Relaxed surfaces of V3Ni2Si (Fd-3m)

Miller indices refer to the conventional cell with roughly a = 10.8 Å. A slab's termination, or an adsorbate's site, needn't be the most stable one. Unless it was free, the lattice is the bulk crystal's, which may come from another functional.

A (111) slab (32 Ni, 16 Si and 48 V atoms, net moment 22.7 μB), relaxed in r2SCAN with the first 34 atoms held:
96
Lattice="7.5021 0 0 0 12.9939 0 0 0 26.8108" pbc="T T F"
Ni 5.627 1.767 12.116
Ni 4.343 3.989 12.116
Ni 6.91 3.989 12.116
Ni 1.876 8.264 12.116
Ni 0.592 10.486 12.116
Ni 3.159 10.486 12.116
V 1.876 3.774 12.268
V 0.455 6.234 12.268
V 3.296 6.234 12.268
V 5.627 10.271 12.268
V 4.206 12.731 12.268
V 7.047 12.731 12.268
Ni 1.876 1.083 12.6
Ni 5.627 7.58 12.6
Si 0 2.166 13.405
Si 3.751 2.166 13.405
Si 5.627 5.414 13.405
Si 0 8.663 13.405
Si 3.751 8.663 13.405
Si 1.876 11.911 13.405
Ni 5.627 3.248 14.211
Ni 1.876 9.745 14.211
V 5.627 0.557 14.543
V 0.455 4.594 14.543
V 3.296 4.594 14.543
V 1.876 7.054 14.543
V 4.206 11.091 14.543
V 7.047 11.091 14.543
Ni 0.592 0.342 14.695
Ni 3.159 0.342 14.695
Ni 1.876 2.564 14.695
Ni 4.343 6.839 14.695
Ni 6.91 6.839 14.695
Ni 5.627 9.061 14.695
Si 0.094 4.365 7.514
Si 2.046 7.55 7.456
Si 7.266 10.902 7.521
Ni 2.063 5.366 7.953
Ni 5.312 11.981 8.152
Ni 6.778 2.466 8.498
Ni 0.648 9.033 8.462
Ni 4.288 2.608 8.599
V 1.756 2.795 8.623
Ni 5.622 4.732 8.571
Ni 3.184 9.18 8.563
Ni 1.792 11.24 8.557
V 0.169 0.211 8.666
V 7.272 6.716 8.652
V 4.25 6.862 8.751
V 3.001 0.374 8.879
V 5.676 9.367 8.888
V 5.464 0.674 9.899
V 3.423 4.607 9.864
V 1.96 7.068 9.938
V 4.059 11.128 9.916
V 0.75 4.46 10.034
V 6.915 11.173 10.035
Si 5.705 3.268 10.335
Si 1.814 9.752 10.319
V 0.461 1.832 10.671
V 7.08 8.4 10.716
V 3.305 2.071 10.776
V 5.735 5.888 10.755
V 4.132 8.446 10.781
V 1.844 12.371 10.81
V 7.056 2.26 16.034
V 5.595 4.954 16.001
V 0.381 8.88 16.03
V 4.212 2.499 16.14
V 3.329 8.925 16.094
V 1.984 11.437 16.056
Si 1.954 1.063 16.476
Si 5.565 7.573 16.492
V 3.164 6.152 16.776
V 4.501 12.865 16.777
V 1.713 3.657 16.911
V 0.308 6.197 16.895
V 5.711 10.257 16.873
V 7.174 12.719 16.947
V 6.752 3.958 17.932
V 1.925 7.959 17.922
V 3.92 4.12 18.145
V 0.499 10.464 18.059
V 5.507 1.536 18.188
Ni 0.537 1.723 18.212
Ni 6.935 8.145 18.247
V 3.521 10.609 18.158
Ni 1.871 12.593 18.239
Ni 3.027 1.865 18.313
Ni 5.543 6.085 18.254
Ni 4.399 8.293 18.349
Ni 1.561 5.344 18.659
Ni 5.814 11.959 18.858
Si 3.515 6.424 19.29
Si 3.845 12.96 19.296
Si 5.797 9.775 19.355

A (111) slab (16 Ni, 8 Si and 24 V atoms, net moment 34.7 μB), relaxed in r2SCAN with the first 17 atoms held:
48
Lattice="7.5021 0 0 -3.751 6.497 0 0 0 25.4315" pbc="T T F"
V 1.876 0.557 11.238
V -0.455 4.594 11.238
V 4.206 4.594 11.238
Si 1.876 3.248 11.632
V -0.455 1.903 12.026
V 4.206 1.903 12.026
V 1.876 5.94 12.026
Ni 1.876 1.767 13.405
Ni 0.592 3.989 13.405
Ni 3.159 3.989 13.405
V -1.876 3.774 13.557
V -3.296 6.234 13.557
V -0.455 6.234 13.557
Ni 5.627 1.083 13.889
Si 0 2.166 14.695
Si 3.751 2.166 14.695
Si 1.876 5.414 14.695
Ni -1.876 3.938 7.338
Ni -3.154 6.152 7.338
Ni -0.597 6.152 7.338
V -0.476 1.891 7.602
V 4.228 1.891 7.602
V 1.876 5.964 7.602
Ni 1.876 3.248 7.815
Si 1.876 1.084 8.532
Si 0.001 4.331 8.532
Si 3.75 4.331 8.532
Ni -1.876 5.414 9.44
V 4.196 0.257 9.706
V 7.057 0.257 9.706
V 5.627 2.735 9.706
Ni 0.587 2.504 9.868
Ni 3.165 2.504 9.868
Ni 1.876 4.737 9.868
Ni 1.876 3.248 15.513
V 1.876 0.67 15.883
V -0.358 4.538 15.883
V 4.109 4.538 15.883
Ni 4.391 0.37 15.975
Ni 6.862 0.37 15.975
Ni 5.627 2.509 15.975
V 0.357 2.372 17.311
V 3.394 2.372 17.311
V 1.876 5.001 17.311
Si 5.627 1.083 17.951
V -1.876 3.823 17.998
V -3.254 6.21 17.998
V -0.497 6.21 17.998

A (100) slab (16 Ni, 8 Si and 24 V atoms, net moment 31.5 μB), relaxed in r2SCAN with the first 19 atoms held:
48
Lattice="7.5021 0 0 0 7.5021 0 0 0 24.5255" pbc="T T F"
Ni 1.876 2.468 10.196
Ni 1.876 5.034 10.196
Si 0 3.751 10.615
Si 3.751 3.751 10.615
Ni 5.627 2.468 11.033
Ni 5.627 5.034 11.033
V 5.627 0 11.297
V 0.455 1.42 11.941
V 3.296 1.42 11.941
V 0.455 6.082 11.941
V 3.296 6.082 11.941
V 1.876 3.751 12.585
Ni 4.343 3.751 12.848
Ni 6.91 3.751 12.848
Si 5.627 1.876 13.267
Si 5.627 5.627 13.267
Ni 4.343 0 13.686
Ni 6.91 0 13.686
V 1.876 0 13.949
Ni 0.646 0 7.625
Ni 3.105 0 7.625
V 5.627 0 7.911
Si 1.876 1.894 7.941
Si 1.876 5.608 7.941
Ni 0.58 3.751 8.368
Ni 3.171 3.751 8.368
V 5.627 3.751 8.791
V 4.134 1.447 9.35
V 7.119 1.447 9.35
V 4.134 6.055 9.35
V 7.119 6.055 9.35
V 1.876 0 9.97
V 0.414 2.251 14.544
V 3.337 2.251 14.544
V 0.414 5.251 14.544
V 3.337 5.251 14.544
V 5.627 3.751 15.235
Ni 5.627 1.232 15.554
Ni 5.627 6.27 15.554
Si 0.032 0 15.971
Si 3.719 0 15.971
V 1.876 3.751 15.97
Ni 1.876 1.27 16.388
Ni 1.876 6.232 16.388
V 4.053 2.475 16.984
V 7.2 2.475 16.984
V 4.053 5.027 16.984
V 7.2 5.027 16.984

A (311) slab (32 Ni, 16 Si and 48 V atoms, net moment 40.6 μB), relaxed in r2SCAN with the first 33 atoms held:
96
Lattice="7.5021 0 0 -3.751 12.4408 0 0 0 27.1729" pbc="T T F"
Ni 1.876 7.709 11.91
V 0.455 11.722 11.873
V 3.296 11.722 11.873
Si 1.876 2.827 12.078
Si 0 9.048 12.078
Si 3.751 9.048 12.078
Ni -1.876 10.387 12.247
V -0.455 6.374 12.284
V 4.206 6.374 12.284
Ni 1.876 10.03 13.004
V 1.876 0.291 13.061
V -0.455 1.85 13.084
V 4.206 1.85 13.084
Ni 0.592 4.345 13.257
Ni 3.159 4.345 13.257
V 5.627 4.233 13.495
Si 1.876 6.22 13.678
V -1.876 8.208 13.86
Ni 0.592 8.095 14.099
Ni 3.159 8.095 14.099
V -0.455 10.591 14.272
V 4.206 10.591 14.272
V 1.876 12.15 14.295
Ni 1.876 2.411 14.351
Ni 5.627 2.054 15.109
V -0.455 6.067 15.072
V 4.206 6.067 15.072
Si 0 3.393 15.277
Si 3.751 3.393 15.277
Si 1.876 9.613 15.277
Ni 1.876 4.732 15.445
V 0.455 0.719 15.483
V 3.296 0.719 15.483
Si 5.627 5.247 7.517
Ni -0.589 7.075 7.72
Ni 4.34 7.075 7.72
V 0.493 9.619 7.921
V 3.258 9.619 7.921
Ni 5.627 1.236 7.992
V 1.876 7.433 7.993
V -1.876 11.066 8.063
Ni 1.876 0.937 8.703
Si -1.876 8.595 8.749
Si 0.017 2.28 8.851
Si 3.734 2.28 8.851
Ni 5.627 3.524 8.899
V 0.33 5.106 8.95
V 3.421 5.106 8.95
V 0.49 12.089 9.198
V 3.261 12.089 9.198
Ni 1.876 3.256 9.768
V 0.365 7.559 9.92
V 3.386 7.559 9.92
V 5.627 5.845 10.114
Ni -0.618 10.014 10.096
Ni 4.369 10.014 10.096
V 1.876 9.681 10.203
Si -1.876 11.912 10.497
V 5.627 1.459 10.644
Ni 0.602 1.336 10.916
Ni 3.149 1.336 10.916
V -0.479 3.699 11.075
V 4.23 3.699 11.075
Ni -1.876 8.111 11.118
V 1.876 5.333 11.172
Ni 5.627 4.341 16.209
V 1.876 7.053 16.346
V -0.438 8.74 16.294
V 4.189 8.74 16.294
Ni 0.599 11.111 16.449
Ni 3.152 11.111 16.449
V -1.876 10.975 16.724
Si 5.627 0.548 16.865
V 1.876 2.733 17.128
V -1.876 6.707 17.096
Ni -0.631 2.468 17.268
Ni 4.382 2.468 17.268
V 0.332 4.933 17.393
V 3.419 4.933 17.393
Ni 1.876 9.225 17.602
V 0.494 0.399 18.14
V 3.257 0.399 18.14
Ni -1.876 8.889 18.412
V 0.279 7.539 18.476
V 3.472 7.539 18.476
Si 5.627 3.921 18.567
Si 0.01 10.217 18.554
Si 3.741 10.217 18.554
Ni 1.876 11.567 18.672
V 5.627 1.456 19.301
V 1.876 5.368 19.261
Ni -1.876 11.218 19.34
V 0.511 3.007 19.4
V 3.24 3.007 19.4
Ni -0.68 5.611 19.48
Ni 4.431 5.611 19.48

A (110) slab (24 Ni, 12 Si and 36 V atoms, net moment 47.8 μB), relaxed in r2SCAN with the first 24 atoms held:
72
Lattice="7.5021 0 0 0 10.6095 0 0 0 24.53" pbc="T T F"
Si 0 0 11.031
Si 3.751 0 11.031
V 1.876 1.97 11.031
Ni 4.343 2.233 11.031
Ni 6.91 2.233 11.031
V 5.627 4.623 11.031
V 1.876 5.987 11.031
Ni 0.592 8.376 11.031
Ni 3.159 8.376 11.031
V 5.627 8.639 11.031
Ni 5.627 0.419 12.314
Ni 1.876 10.191 12.314
V 0.455 3.979 12.451
V 3.296 3.979 12.451
V 4.206 6.631 12.451
V 7.047 6.631 12.451
Si 5.627 2.652 12.907
Si 1.876 7.957 12.907
V 0.455 1.326 13.362
V 3.296 1.326 13.362
V 4.206 9.283 13.362
V 7.047 9.283 13.362
Ni 5.627 4.886 13.499
Ni 1.876 5.724 13.499
V 5.627 0.671 7.306
Ni 4.33 3.045 7.331
Ni 6.923 3.045 7.331
Si 0 5.305 7.314
Si 3.751 5.305 7.314
Ni 0.579 7.565 7.331
Ni 3.172 7.565 7.331
V 1.876 9.939 7.306
V 1.876 3.328 7.496
V 5.627 7.282 7.496
Ni 5.627 4.877 8.553
Ni 1.876 5.733 8.553
V 0.421 1.303 8.724
V 3.33 1.303 8.724
V 4.172 9.306 8.724
V 7.081 9.306 8.724
Si 5.627 2.65 9.153
Si 1.876 7.959 9.153
V 0.441 4.012 9.652
V 3.31 4.012 9.652
V 4.192 6.597 9.652
V 7.061 6.597 9.652
Ni 5.627 0.422 9.788
Ni 1.876 10.187 9.788
V 5.627 0.734 14.793
Ni 4.396 3.064 14.775
Ni 6.857 3.064 14.775
V 1.876 3.377 14.803
Si 0 5.305 14.773
Si 3.751 5.305 14.773
V 5.627 7.232 14.803
Ni 0.645 7.546 14.775
Ni 3.106 7.546 14.775
V 1.876 9.876 14.793
V 0.481 1.293 16.093
V 3.27 1.293 16.093
V 4.233 9.316 16.093
V 7.021 9.316 16.093
Ni 5.627 4.856 16.168
Ni 1.876 5.753 16.168
Si 5.627 2.624 16.757
Si 1.876 7.985 16.757
V 0.465 3.875 16.9
V 3.286 3.875 16.9
V 4.216 6.735 16.9
V 7.037 6.735 16.9
Ni 5.627 0.405 17.165
Ni 1.876 10.205 17.165
